Relaxed structures: Immm RbO(001) on I-42d CuInS2(101)

4 cells of RbO(001) on 3 of CuInS2(101), with [2-10] along [1-3-1]; the film is strained by +4.1% and −0.4% in the plane and −1.0% along its normal. The learned potential PET-MAD placed the film on the substrate, for up to three pairs of terminations. DFT then relaxed up to 6 Å on each side of the interface, with the rest of the substrate held and the rest of the film rigid, and the same atoms of each slab alone.

The interface (30 Cu, 30 In, 48 O, 48 Rb and 60 S atoms), relaxed in r2SCAN+rVV10:
216
Lattice="8.2456 6.1944 0 -8.2456 6.1944 0 0 0 60.48" pbc="T T F"
S -4.144 5.666 7.26
S 1.353 5.666 7.26
S 6.85 5.666 7.26
S -1.138 3.288 8.461
S 4.359 3.288 8.461
In -5.107 7.411 8.545
In 0.39 7.411 8.545
In 5.887 7.411 8.545
S 1.611 9.483 8.461
In -2.731 5.019 9.125
In 2.766 5.019 9.125
In 0.017 11.214 9.125
S -6.98 7.021 10.042
S -1.483 7.021 10.042
S 4.014 7.021 10.042
Cu -0.102 2.672 10.4
Cu -2.851 8.867 10.4
Cu 2.646 8.867 10.4
S -4.26 4.461 11.044
S 1.237 4.461 11.044
S -1.512 10.655 11.044
Cu -5.479 6.309 11.647
Cu 0.018 6.309 11.647
Cu 5.515 6.309 11.647
S -1.388 1.922 12.156
S -4.137 8.117 12.156
S 1.36 8.117 12.156
In -2.748 3.852 12.904
In 2.748 3.852 12.904
In 0 10.046 12.904
S -6.712 5.705 13.52
S -1.215 5.705 13.52
S 4.282 5.705 13.52
In 0 1.364 14.136
In -2.748 7.559 14.136
In 2.748 7.559 14.136
S -4.123 3.289 14.895
S 1.374 3.289 14.895
S -1.374 9.483 14.895
Cu -5.497 5.071 15.367
Cu 0 5.071 15.367
Cu 5.497 5.071 15.367
S -4.282 6.925 15.983
S 1.215 6.925 15.983
S 6.712 6.925 15.983
Cu -2.748 2.584 16.599
Cu 2.748 2.584 16.599
Cu 0 8.778 16.599
S -1.374 4.367 17.072
S 4.123 4.367 17.072
S 1.374 10.561 17.072
In 0 0.097 17.83
In -2.748 6.291 17.83
In 2.749 6.291 17.83
S 1.534 1.95 18.446
S -1.215 8.144 18.446
S 4.282 8.144 18.446
In 0 3.803 19.062
In -2.748 9.998 19.062
In 2.748 9.998 19.062
S -4.123 5.728 19.821
S 1.374 5.728 19.821
S 6.871 5.728 19.821
Cu -5.497 7.51 20.294
Cu 0 7.51 20.294
Cu 5.497 7.51 20.294
S -1.534 3.17 20.909
S 3.963 3.17 20.909
S 1.215 9.364 20.909
Cu -2.748 5.023 21.525
Cu 2.748 5.023 21.525
Cu 0 11.217 21.525
S -6.871 6.806 21.998
S -1.374 6.806 21.998
S 4.123 6.806 21.998
In 0 2.536 22.757
In -2.748 8.73 22.757
In 2.748 8.73 22.757
S -3.963 4.389 23.372
S 1.534 4.389 23.372
S -1.215 10.584 23.372
In -5.497 6.243 23.988
In 0 6.243 23.988
In 5.497 6.243 23.988
S -1.374 1.972 24.747
S -4.123 8.167 24.747
S 1.374 8.167 24.747
Cu -2.748 3.755 25.22
Cu 2.748 3.755 25.22
Cu 0 9.95 25.22
S -7.031 5.609 25.836
S -1.534 5.609 25.836
S 3.963 5.609 25.836
Cu 0.005 1.276 26.446
Cu -2.748 7.465 26.446
Cu 2.744 7.463 26.452
S 1.405 3.031 26.936
S -1.344 9.219 26.926
S 4.147 9.221 26.93
In -5.456 4.971 27.631
In 0.02 4.957 27.649
In 5.527 4.955 27.633
S -3.966 6.869 28.319
S 1.525 6.854 28.32
S 7.001 6.872 28.297
In -2.852 2.47 29.021
In 2.649 2.46 29.026
In -0.089 8.656 29.016
S 1.285 10.714 29.631
S -1.449 4.49 29.683
S 4.059 4.484 29.66
Cu 0.354 0.506 29.798
Cu 3.122 6.647 29.831
Cu -2.353 6.676 29.812
Cu -0.017 3.116 30.507
Cu -2.706 9.34 30.474
Cu 2.731 9.403 30.515
S 4.234 8.044 31.142
S 1.53 1.807 31.153
S -1.203 8.006 31.165
Rb -3.47 5.221 32.888
Rb 0.683 5.405 32.909
Rb 4.794 5.262 33.026
Rb 0.62 11.3 32.996
O -1.389 4.5 34.532
O -5.507 4.454 34.595
O 2.695 4.514 34.604
O -5.521 5.926 34.589
O -1.415 5.971 34.577
O 2.712 5.987 34.647
O 6.855 5.946 34.672
O -1.416 10.667 34.69
Rb -1.399 2.13 36.002
Rb 2.712 2.118 35.987
Rb -1.409 8.306 36.028
Rb 2.724 8.318 36.036
Rb -3.45 5.21 36.273
Rb 0.632 5.21 36.285
Rb 4.759 5.217 36.336
Rb 0.686 11.412 36.321
O 0.66 1.378 37.889
O -3.458 2.873 37.901
O 0.659 2.868 37.89
O -3.474 7.558 37.895
O 0.656 7.563 37.906
O 4.787 7.577 37.899
O -3.475 9.048 37.891
O 0.657 9.053 37.904
Rb -1.404 2.119 39.603
Rb 2.719 2.119 39.603
Rb -3.465 5.216 39.637
Rb 0.657 5.216 39.637
Rb 4.78 5.216 39.637
Rb -1.404 8.313 39.603
Rb 2.719 8.313 39.603
Rb 0.657 11.411 39.637
O -5.527 4.456 41.359
O -1.404 4.456 41.359
O 2.719 4.456 41.359
O -5.527 5.977 41.358
O -1.404 5.977 41.358
O 2.719 5.977 41.358
O 6.842 5.977 41.358
O -1.404 10.651 41.359
Rb -1.404 2.119 43.114
Rb 2.719 2.119 43.114
Rb -3.465 5.216 43.08
Rb 0.657 5.216 43.08
Rb 4.78 5.216 43.08
Rb -1.404 8.313 43.114
Rb 2.719 8.313 43.114
Rb 0.657 11.411 43.08
O 0.658 1.359 44.835
O -3.465 2.88 44.835
O 0.657 2.88 44.835
O -3.465 7.554 44.835
O 0.658 7.554 44.835
O 4.78 7.554 44.835
O -3.465 9.074 44.835
O 0.657 9.074 44.835
Rb -1.404 2.119 46.557
Rb 2.719 2.119 46.557
Rb -3.465 5.216 46.59
Rb 0.657 5.216 46.59
Rb 4.78 5.216 46.59
Rb -1.404 8.313 46.557
Rb 2.719 8.313 46.557
Rb 0.657 11.411 46.59
O -5.531 4.457 48.302
O -1.408 4.457 48.302
O 2.715 4.457 48.302
O -5.527 5.967 48.304
O -1.405 5.967 48.304
O 2.718 5.967 48.304
O 6.841 5.967 48.304
O -1.408 10.652 48.302
Rb -1.411 2.12 49.923
Rb 2.711 2.12 49.923
Rb -1.411 8.314 49.923
Rb 2.711 8.314 49.923
Rb -3.467 5.214 50.119
Rb 0.656 5.214 50.119
Rb 4.779 5.214 50.119
Rb 0.656 11.408 50.119
O 0.647 1.361 51.646
O -3.475 2.874 51.648
O 0.647 2.874 51.648
O -3.476 7.555 51.646
O 0.647 7.555 51.646
O 4.769 7.555 51.646
O -3.475 9.069 51.648
O 0.647 9.069 51.648
Rb -1.416 2.112 53.232
Rb 2.707 2.112 53.232
Rb -1.416 8.306 53.232
Rb 2.707 8.306 53.232

The strained slab of Immm RbO(001) alone (48 O and 48 Rb atoms), relaxed in r2SCAN+rVV10:
96
Lattice="8.2456 6.1944 0 -8.2456 6.1944 0 0 0 33.6" pbc="T T F"
Rb -3.478 5.21 6.696
Rb 0.646 5.211 6.696
Rb 4.768 5.21 6.695
Rb 0.646 11.406 6.695
O -5.538 4.46 8.233
O -1.415 4.46 8.233
O 2.707 4.46 8.233
O -5.538 5.967 8.231
O -1.415 5.966 8.231
O 2.708 5.966 8.232
O 6.83 5.967 8.23
O -1.415 10.654 8.232
Rb -1.406 2.116 9.763
Rb 2.717 2.116 9.764
Rb -1.406 8.311 9.763
Rb 2.717 8.311 9.764
Rb -3.476 5.216 9.992
Rb 0.647 5.215 9.992
Rb 4.771 5.215 9.992
Rb 0.646 11.409 9.992
O 0.657 1.366 11.589
O -3.466 2.869 11.589
O 0.657 2.869 11.588
O -3.465 7.561 11.589
O 0.657 7.561 11.589
O 4.78 7.561 11.589
O -3.466 9.063 11.589
O 0.657 9.063 11.589
Rb -1.402 2.118 13.307
Rb 2.72 2.118 13.307
Rb -3.464 5.215 13.341
Rb 0.659 5.215 13.341
Rb 4.782 5.215 13.341
Rb -1.402 8.312 13.307
Rb 2.72 8.312 13.307
Rb 0.659 11.41 13.341
O -5.525 4.456 15.063
O -1.402 4.456 15.063
O 2.721 4.456 15.063
O -5.525 5.976 15.062
O -1.402 5.976 15.062
O 2.72 5.976 15.062
O 6.843 5.976 15.062
O -1.402 10.65 15.063
Rb -1.402 2.118 16.818
Rb 2.721 2.118 16.818
Rb -3.464 5.215 16.784
Rb 0.659 5.215 16.784
Rb 4.782 5.215 16.784
Rb -1.402 8.312 16.818
Rb 2.721 8.312 16.818
Rb 0.659 11.41 16.784
O 0.659 1.359 18.54
O -3.464 2.879 18.539
O 0.659 2.879 18.539
O -3.463 7.553 18.54
O 0.659 7.553 18.54
O 4.782 7.553 18.54
O -3.464 9.073 18.539
O 0.659 9.073 18.539
Rb -1.402 2.118 20.261
Rb 2.72 2.118 20.261
Rb -3.464 5.215 20.294
Rb 0.659 5.215 20.294
Rb 4.782 5.215 20.294
Rb -1.402 8.312 20.261
Rb 2.72 8.312 20.261
Rb 0.659 11.41 20.294
O -5.529 4.457 22.006
O -1.407 4.457 22.006
O 2.716 4.457 22.006
O -5.526 5.966 22.008
O -1.403 5.966 22.008
O 2.72 5.966 22.008
O 6.843 5.966 22.008
O -1.407 10.651 22.006
Rb -1.41 2.119 23.627
Rb 2.713 2.119 23.627
Rb -1.41 8.313 23.627
Rb 2.713 8.313 23.627
Rb -3.465 5.213 23.823
Rb 0.658 5.213 23.823
Rb 4.781 5.213 23.823
Rb 0.658 11.407 23.823
O 0.648 1.36 25.35
O -3.474 7.554 25.35
O 0.648 7.554 25.35
O 4.771 7.555 25.35
O -3.474 2.874 25.352
O 0.649 2.874 25.352
O -3.474 9.068 25.352
O 0.649 9.068 25.352
Rb -1.414 2.111 26.936
Rb 2.709 2.111 26.936
Rb -1.414 8.306 26.936
Rb 2.709 8.306 26.936

The interface (30 Cu, 30 In, 48 O, 48 Rb and 60 S atoms), relaxed in r2SCAN+rVV10:
216
Lattice="8.2456 6.1944 0 -8.2456 6.1944 0 0 0 60.48" pbc="T T F"
S 1.465 2.058 7.08
S -1.284 8.253 7.08
S 4.213 8.253 7.08
Cu -0.006 0.662 7.717
Cu -2.754 6.857 7.717
Cu 2.743 6.857 7.717
Cu 0.31 3.42 8.368
Cu -2.439 9.614 8.368
Cu 3.059 9.614 8.368
S -4.255 5.568 8.547
S 1.242 5.568 8.547
S 6.739 5.568 8.547
In -5.601 7.635 9.128
In -0.104 7.635 9.128
In 5.393 7.635 9.128
S -1.273 3.237 9.912
S 4.224 3.237 9.912
S 1.476 9.432 9.912
In -2.747 5.154 10.496
In 2.75 5.154 10.496
In 0.001 11.348 10.496
S -6.851 7.053 11.235
S -1.354 7.053 11.235
S 4.143 7.053 11.235
Cu 0.013 2.629 11.718
Cu -2.736 8.823 11.718
Cu 2.762 8.823 11.718
S -4.282 4.486 12.33
S 1.215 4.486 12.33
S -1.534 10.68 12.33
Cu -5.497 6.339 12.945
Cu 0 6.339 12.945
Cu 5.497 6.339 12.945
S -1.374 1.927 13.418
S -4.123 8.122 13.418
S 1.374 8.122 13.418
In -2.748 3.852 14.177
In 2.748 3.852 14.177
In 0 10.046 14.177
S -6.712 5.705 14.793
S -1.215 5.705 14.793
S 4.282 5.705 14.793
In 0 1.364 15.409
In -2.748 7.559 15.409
In 2.748 7.559 15.409
S -4.123 3.289 16.167
S 1.374 3.289 16.167
S -1.374 9.483 16.167
Cu -5.497 5.071 16.64
Cu 0 5.071 16.64
Cu 5.497 5.071 16.64
S -4.282 6.925 17.256
S 1.215 6.925 17.256
S 6.712 6.925 17.256
Cu -2.748 2.584 17.872
Cu 2.748 2.584 17.872
Cu 0 8.778 17.872
S -1.374 4.367 18.345
S 4.123 4.367 18.345
S 1.374 10.561 18.345
In 0 0.097 19.103
In -2.748 6.291 19.103
In 2.749 6.291 19.103
S 1.534 1.95 19.719
S -1.215 8.144 19.719
S 4.282 8.144 19.719
In 0 3.803 20.335
In -2.748 9.998 20.335
In 2.748 9.998 20.335
S -4.123 5.728 21.094
S 1.374 5.728 21.094
S 6.871 5.728 21.094
Cu -5.497 7.51 21.566
Cu 0 7.51 21.566
Cu 5.497 7.51 21.566
S -1.534 3.17 22.182
S 3.963 3.17 22.182
S 1.215 9.364 22.182
Cu -2.748 5.023 22.798
Cu 2.748 5.023 22.798
Cu 0 11.217 22.798
S -6.871 6.806 23.271
S -1.374 6.806 23.271
S 4.123 6.806 23.271
In 0 2.536 24.03
In -2.748 8.73 24.03
In 2.748 8.73 24.03
S -3.963 4.389 24.645
S 1.534 4.389 24.645
S -1.215 10.584 24.645
In -5.497 6.243 25.261
In 0 6.243 25.261
In 5.497 6.243 25.261
S -1.397 1.985 25.997
S 1.398 8.14 26.035
S -4.147 8.191 26.014
Cu -2.772 3.76 26.522
Cu 0.04 9.95 26.494
Cu 2.759 3.824 26.556
S -7.018 5.625 27.114
S -1.542 5.62 27.102
S 4.013 5.644 27.17
Cu -0.096 1.212 27.716
Cu -2.794 7.449 27.733
Cu 2.707 7.494 27.882
S 1.212 3.083 28.089
S -1.445 9.28 28.123
S 4.139 9.253 28.209
In -5.411 5.011 28.939
In 5.655 5.171 29.041
In -0.18 4.955 29.092
In 3.172 2.737 29.426
In 0.523 8.834 29.467
S -3.907 6.824 29.646
S 1.553 6.672 29.717
S 7.089 6.986 29.656
In -3.027 2.453 30.573
S 4.319 4.228 30.889
S 1.487 10.501 30.9
S -1.387 4.369 31.064
Rb -0.263 0.365 32.908
Rb -4.255 6.214 32.952
Rb 3.754 6.516 33.103
Rb -0.186 6.607 33.07
O -6.41 5.779 34.737
O -6.378 7.221 34.678
O -2.269 5.79 34.835
O 5.958 5.803 34.774
O -2.308 7.237 34.782
O 5.952 7.246 34.778
O 1.788 5.809 34.896
O 1.802 7.264 34.919
Rb -2.263 3.421 36.162
Rb 1.848 3.411 36.158
Rb -2.275 9.623 36.157
Rb 1.85 9.635 36.187
Rb -0.199 0.334 36.4
Rb -4.37 6.537 36.424
Rb -0.272 6.531 36.51
Rb 3.915 6.524 36.483
O -4.328 8.863 38.048
O -0.201 2.659 38.052
O -0.203 4.147 38.059
O -4.323 4.176 38.064
O 3.917 4.157 38.051
O -0.213 8.895 38.053
O 3.922 8.882 38.053
O -0.212 10.383 38.064
Rb -0.203 0.319 39.793
Rb -2.265 3.416 39.759
Rb 1.858 3.416 39.759
Rb -4.326 6.513 39.793
Rb -0.203 6.513 39.793
Rb 3.92 6.513 39.793
Rb -2.265 9.61 39.759
Rb 1.858 9.61 39.759
O -6.387 5.753 41.515
O -2.264 5.753 41.515
O 1.858 5.753 41.515
O 5.981 5.753 41.515
O -6.387 7.274 41.514
O -2.265 7.274 41.514
O 1.858 7.274 41.514
O 5.981 7.274 41.514
Rb -0.203 0.319 43.236
Rb -4.326 6.513 43.236
Rb -0.203 6.513 43.236
Rb 3.92 6.513 43.236
Rb -2.265 3.416 43.27
Rb 1.858 3.416 43.27
Rb -2.264 9.61 43.27
Rb 1.858 9.61 43.27
O -0.203 2.656 44.991
O -4.326 4.177 44.991
O -0.203 4.177 44.991
O 3.92 4.177 44.991
O -4.326 8.851 44.991
O -0.203 8.851 44.991
O 3.92 8.851 44.991
O -0.203 10.371 44.991
Rb -0.203 0.319 46.746
Rb -2.265 3.416 46.713
Rb 1.858 3.416 46.713
Rb -4.326 6.513 46.746
Rb -0.203 6.513 46.746
Rb 3.92 6.513 46.746
Rb -2.265 9.61 46.713
Rb 1.858 9.61 46.713
O -6.392 5.754 48.458
O -2.269 5.754 48.458
O 1.854 5.754 48.458
O 5.977 5.754 48.458
O -6.388 7.264 48.46
O -2.265 7.264 48.46
O 1.858 7.264 48.46
O 5.98 7.264 48.46
Rb -2.272 3.417 50.079
Rb 1.851 3.417 50.079
Rb -2.272 9.611 50.079
Rb 1.851 9.611 50.079
Rb -0.204 0.317 50.275
Rb -4.327 6.511 50.275
Rb -0.205 6.511 50.275
Rb 3.918 6.511 50.275
O -0.214 2.658 51.802
O -4.336 4.171 51.804
O -0.213 4.171 51.804
O 3.91 4.171 51.804
O -4.337 8.852 51.802
O -0.214 8.852 51.802
O 3.909 8.852 51.802
O -0.213 10.366 51.804
Rb -2.276 3.409 53.388
Rb 1.846 3.409 53.388
Rb -2.276 9.603 53.388
Rb 1.846 9.603 53.388
